Relaxed surfaces of N2GeBa (I-42d)

Miller indices refer to the conventional cell with roughly a = 5.8 Å, c = 7.5 Å. A slab's termination, or an adsorbate's site, needn't be the most stable one. Unless it was free, the lattice is the bulk crystal's, which may come from another functional.

A (110) slab (6 Ba, 6 Ge and 12 N atoms), relaxed in r2SCAN+rVV10:
24
Lattice="5.5245 0 0 -0.5913 5.4928 0 0 0 27.0704" pbc="T T F"
N 4.573 0.03 7.978
Ba 5.121 2.666 8.049
Ge 2.999 0.143 8.733
N 2.005 1.667 8.957
N 1.929 4.439 10.012
Ge 2.445 2.704 10.46
Ba -0.494 5.442 10.475
N 4.256 2.372 10.851
N 1.486 2.381 12.034
Ge 5.211 2.672 12.478
Ba 2.201 5.452 12.544
N 4.627 4.354 13.066
N 4.923 1.608 14.005
Ba 2.497 2.705 14.527
Ge 4.916 5.418 14.593
N 1.19 5.127 15.036
N 3.961 5.118 16.22
Ba -0.198 2.696 16.595
Ge 2.149 5.45 16.61
N 2.224 1.693 17.059
N 1.71 4.414 18.114
Ge 2.703 2.889 18.338
Ba 4.825 5.413 19.022
N 4.277 2.776 19.092

A (101) slab (12 Ba, 12 Ge and 24 N atoms), relaxed in r2SCAN+rVV10 with the first 18 atoms held:
48
Lattice="5.8126 0 0 0 9.3965 0 0 0 29.5012" pbc="T T F"
N 3.656 3.482 12.467
N 0.75 8.18 12.467
Ba 0 1.858 13.038
Ba 2.906 6.556 13.038
Ge 2.906 3.308 14.18
N 1.453 4.497 14.162
Ge 0 8.006 14.18
N 4.359 9.195 14.162
N 2.157 1.684 14.751
N 5.063 6.382 14.751
Ge 2.906 0.06 15.321
N 4.359 3.569 15.34
Ge 0 4.758 15.321
N 1.453 8.267 15.34
Ba 0 1.51 16.463
Ba 2.906 6.208 16.463
N 0.75 4.584 17.034
N 3.656 9.282 17.034
N 0.718 2.415 7.966
Ba 0.184 4.873 8.217
Ba 2.941 1.269 8.255
Ge 0.046 2.148 9.636
N 4.364 3.377 9.622
N 1.84 8.372 9.731
Ge 2.961 6.966 9.883
N 2.182 5.389 10.279
N 4.722 7.011 10.269
N 5.119 0.611 10.38
Ge 2.934 3.693 10.749
Ge 0.145 8.403 10.659
N 1.432 2.603 10.854
Ba 2.913 0.543 11.874
Ba 5.803 5.065 11.86
Ba 2.897 3 17.641
Ba 0.007 7.522 17.627
N 4.338 5.463 18.647
Ge 0.027 4.373 18.752
Ge 3.051 9.059 18.842
N 2.213 7.455 19.121
N 1.815 1.055 19.232
N 5.088 2.676 19.222
Ge 0.054 1.099 19.618
N 4.747 9.091 19.77
N 1.457 4.688 19.879
Ge 2.952 5.918 19.865
Ba 0.034 6.797 21.246
Ba 3.091 3.193 21.285
N 3.624 5.651 21.535

A (301) slab (24 Ba, 24 Ge and 48 N atoms), relaxed in r2SCAN+rVV10 with the first 36 atoms held:
96
Lattice="11.6253 0 0 2.9063 11.4494 0 0 0 27.0668" pbc="T T F"
Ba 2.906 6.403 11.648
Ba 8.719 6.403 11.648
N 4.359 3.535 11.67
N 10.172 3.535 11.67
N 2.157 1.571 11.882
N 7.969 1.571 11.882
Ba 5.813 8.189 12.117
Ba 11.625 8.189 12.117
N 7.266 11.057 12.094
N 13.078 11.057 12.094
Ge 2.906 9.974 12.585
Ge 8.719 9.974 12.585
N 6.562 5.142 12.819
N 12.375 5.142 12.819
Ge 2.906 0.31 13.054
Ge 8.719 0.31 13.054
Ba 5.813 2.095 13.522
Ba 11.625 2.095 13.522
N 4.359 10.676 13.545
N 10.172 10.676 13.545
N 7.969 8.712 13.757
N 13.782 8.712 13.757
Ba 2.906 3.88 13.991
Ba 8.719 3.88 13.991
N 4.359 6.749 13.969
N 10.172 6.749 13.969
Ge 5.813 5.666 14.459
Ge 11.625 5.666 14.459
N 3.656 0.834 14.694
N 9.469 0.834 14.694
Ge 2.906 7.451 14.928
Ge 8.719 7.451 14.928
N 7.266 6.368 15.419
N 13.078 6.368 15.419
Ba 5.813 9.236 15.396
Ba 11.625 9.236 15.396
Ba 5.658 10.541 7.698
N 2.326 2.107 7.916
Ba 11.477 3.415 8.102
Ba 3.075 5.383 8.346
N 4.49 8.133 8.296
Ba 8.387 5.03 8.357
N 10.408 8.437 8.45
N 8.069 10.413 8.468
N 14.192 10.455 8.478
N 2.986 1.704 8.842
Ba 11.694 10.878 8.871
N 9.521 2.306 9.031
Ge 11.517 7.2 9.046
Ge 5.777 7.217 9.112
N 7.534 7.415 9.339
N 13.301 7.418 9.314
Ge 2.975 8.905 9.261
Ge 8.742 8.965 9.262
N 10.797 5.71 9.843
N 5.07 5.829 10.036
Ba 5.462 0.877 10.102
N 1.496 3.989 10.173
Ba 11.717 0.741 10.293
N 7.33 3.925 10.254
Ge 8.774 2.737 10.684
Ge 2.86 2.854 10.797
N 9.356 9.13 11.049
N 3.523 9.059 11.055
Ge 5.864 4.547 11.188
Ge 11.62 4.575 11.2
N 10.892 4.269 15.417
N 5.009 4.402 15.572
Ba 8.689 11.119 15.825
N 7.284 2.428 15.862
N 1.556 2.431 16.04
Ge 8.765 1.397 16.311
Ba 2.938 11.312 16.347
Ge 3.011 1.319 16.351
N 3.603 7.948 16.647
N 9.539 7.948 16.578
Ge 5.85 3.253 16.747
Ge 11.638 3.246 16.812
N 5.483 11.175 17.227
N 4.514 1.969 17.28
N 10.185 2.094 17.255
N 7.935 0.089 17.483
Ba 8.921 4.399 17.687
Ba 5.88 6.527 17.71
Ba 2.881 4.266 17.789
Ba 11.755 6.661 17.767
N 13.032 9.441 17.872
N 7.164 9.085 18.017
Ge 8.902 8.715 18.075
N 12.019 4.298 18.234
Ge 2.963 8.464 18.266
N 6.393 3.98 18.358
Ge 11.492 10.164 18.433
Ge 6.511 10.765 18.661
N 10.222 9.148 19.22
Ba 6.206 1.559 19.276

A (001) slab (12 Ba, 12 Ge and 24 N atoms), relaxed in r2SCAN+rVV10:
48
Lattice="5.8126 0 0 0 11.6253 0 0 0 26.8744" pbc="T T F"
N 0.737 1.923 8.249
N 0.737 7.735 8.249
Ba 3.039 2.753 8.497
Ba 3.039 8.566 8.497
Ge 0.307 0.391 8.973
Ge 0.307 6.204 8.973
N 1.51 4.988 9.66
N 1.51 10.801 9.66
N 4.466 0.589 9.764
N 4.466 6.402 9.764
Ge 2.961 5.703 10.63
Ge 2.961 11.516 10.63
Ba 0.081 2.996 10.703
Ba 0.081 8.808 10.703
N 2.197 1.338 11.556
N 3.638 4.277 11.61
N 2.197 7.151 11.556
N 3.638 10.09 11.61
Ge 2.918 2.804 12.495
Ba 0.007 5.778 12.546
Ge 2.918 8.616 12.495
Ba 0.007 11.591 12.546
N 4.359 2.069 13.437
N 1.453 3.521 13.437
N 4.359 7.882 13.437
N 1.453 9.334 13.437
Ba 2.899 5.778 14.329
Ba 2.899 11.591 14.329
Ge 5.801 2.804 14.379
Ge 5.801 8.616 14.379
N 0.71 1.338 15.318
N 5.081 4.277 15.264
N 0.71 7.151 15.318
N 5.081 10.09 15.264
Ba 2.825 2.996 16.172
Ge 5.758 5.703 16.244
Ba 2.825 8.808 16.172
Ge 5.758 11.516 16.244
N 4.253 0.589 17.11
N 4.253 6.402 17.11
N 1.396 4.988 17.214
N 1.396 10.801 17.214
Ge 2.599 0.391 17.902
Ge 2.599 6.204 17.902
Ba 5.68 2.753 18.377
Ba 5.68 8.566 18.377
N 2.169 1.923 18.626
N 2.169 7.735 18.626
